Relaxed surfaces of SiPt4 (Cmmm)

Miller indices refer to the conventional cell with roughly a = 4.0 Å, b = 9.9 Å, c = 4.0 Å. A slab's termination, or an adsorbate's site, needn't be the most stable one. Unless it was free, the lattice is the bulk crystal's, which may come from another functional.

A (131) slab (16 Pt and 4 Si atoms), relaxed in RPBE:
20
Lattice="5.6037 0 0 -1.2734 6.622 0 0 0 21.0198" pbc="T T F"
Pt 1.466 3.828 7.204
Pt 4.278 3.838 7.2
Si 2.817 1.775 7.275
Pt 0.129 6.324 7.405
Pt 2.894 6.32 7.406
Pt 1.404 2.02 9.257
Pt 4.214 2.031 9.256
Si 4.312 6.614 9.37
Pt 0.072 4.569 9.628
Pt 2.876 4.58 9.66
Pt 1.372 0.276 11.392
Pt 4.171 0.265 11.36
Si 1.462 4.853 11.65
Pt 0.04 2.826 11.762
Pt 2.833 2.815 11.763
Pt 0.041 5.143 13.615
Pt 2.88 5.148 13.613
Si 4.231 3.07 13.745
Pt -0.022 1.017 13.815
Pt 2.77 1.007 13.82

A (131) slab with CO added as an adsorbate (1 C, 1 O, 32 Pt and 8 Si atoms), relaxed in RPBE with the first 20 atoms held:
42
Lattice="4.3304 6.622 0 -6.8771 6.622 0 0 0 21.0198" pbc="T T F"
Pt -1.326 3.838 5.95
Pt 1.466 3.828 5.954
Si -4.06 8.397 6.025
Si 1.543 8.397 6.025
Pt 0.192 10.45 5.954
Pt -2.6 10.46 5.95
Pt -5.474 6.324 6.155
Pt -2.71 6.32 6.156
Pt 0.129 6.324 6.155
Pt 2.894 6.32 6.156
Pt -1.39 2.031 8.006
Pt -5.473 8.642 8.007
Pt 0.13 8.642 8.007
Pt -2.663 8.653 8.006
Si -1.292 6.614 8.12
Si 4.312 6.614 8.12
Pt -2.728 4.58 8.41
Pt 0.072 4.569 8.378
Pt 2.876 4.58 8.41
Pt -1.202 11.191 8.378
Pt -5.508 6.906 10.127
Pt -2.719 6.905 10.128
Pt 0.086 6.908 10.142
Pt 2.911 6.9 10.128
Si -4.136 4.867 10.382
Si 1.452 4.859 10.383
Pt -2.779 2.811 10.503
Pt 0.037 2.815 10.543
Pt -4.062 9.423 10.531
Pt -1.237 9.46 10.514
Pt 0.013 5.145 12.343
Pt -1.259 11.717 12.331
Pt -2.744 5.131 12.357
Pt 2.845 5.119 12.356
Si -1.416 3.08 12.485
Si -2.645 9.696 12.492
Pt -1.326 7.637 12.557
Pt 1.486 7.618 12.563
Pt -0.066 0.978 12.677
Pt -4.099 7.614 12.705
C -5.552 7.978 14.068
O -5.534 8.268 15.213

A (131) slab with CO added as an adsorbate (1 C, 1 O, 32 Pt and 8 Si atoms), relaxed in RPBE with the first 20 atoms held:
42
Lattice="4.3304 6.622 0 -6.8771 6.622 0 0 0 21.0198" pbc="T T F"
Pt -1.326 3.838 5.95
Pt 1.466 3.828 5.954
Si -4.06 8.397 6.025
Si 1.543 8.397 6.025
Pt 0.192 10.45 5.954
Pt -2.6 10.46 5.95
Pt -5.474 6.324 6.155
Pt -2.71 6.32 6.156
Pt 0.129 6.324 6.155
Pt 2.894 6.32 6.156
Pt -1.39 2.031 8.006
Pt -5.473 8.642 8.007
Pt 0.13 8.642 8.007
Pt -2.663 8.653 8.006
Si -1.292 6.614 8.12
Si 4.312 6.614 8.12
Pt -2.728 4.58 8.41
Pt 0.072 4.569 8.378
Pt 2.876 4.58 8.41
Pt -1.202 11.191 8.378
Pt -5.484 6.891 10.126
Pt 2.905 6.89 10.105
Pt -2.675 6.89 10.153
Pt 0.11 6.909 10.159
Si -4.153 4.833 10.378
Si 1.47 4.854 10.384
Pt -2.783 2.805 10.522
Pt 0.026 2.829 10.509
Pt -4.068 9.42 10.494
Pt -1.252 9.395 10.537
Pt -2.761 5.082 12.333
Pt 0.025 5.096 12.319
Pt -1.247 11.748 12.335
Pt 2.873 5.147 12.357
Si -2.695 9.711 12.449
Pt 0.023 1.013 12.539
Si -1.365 3.042 12.509
Pt -4.106 7.63 12.581
Pt 1.586 7.616 12.585
Pt -1.251 7.602 12.73
C -1.057 7.487 14.573
O -0.948 7.474 15.725
